Relaxed crystal structures

SrWO4 (P21/c), relaxed in r2SCAN:
{"group": "P2_1/c", "cell": {"a": 5.604, "b": 5.008, "c": 13.58, "beta": 110.12}, "sites": [["Sr", "4e", 0.1467, 0.205, 0.1492], ["W", "4e", 0.4056, 0.2476, 0.4189], ["O", "4e", 0.1094, 0.1114, 0.3349], ["O", "4e", 0.2683, 0.536, 0.4729], ["O", "4e", 0.3675, 0.0425, 0.5527], ["O", "4e", 0.4881, 0.1053, 0.8155]]}
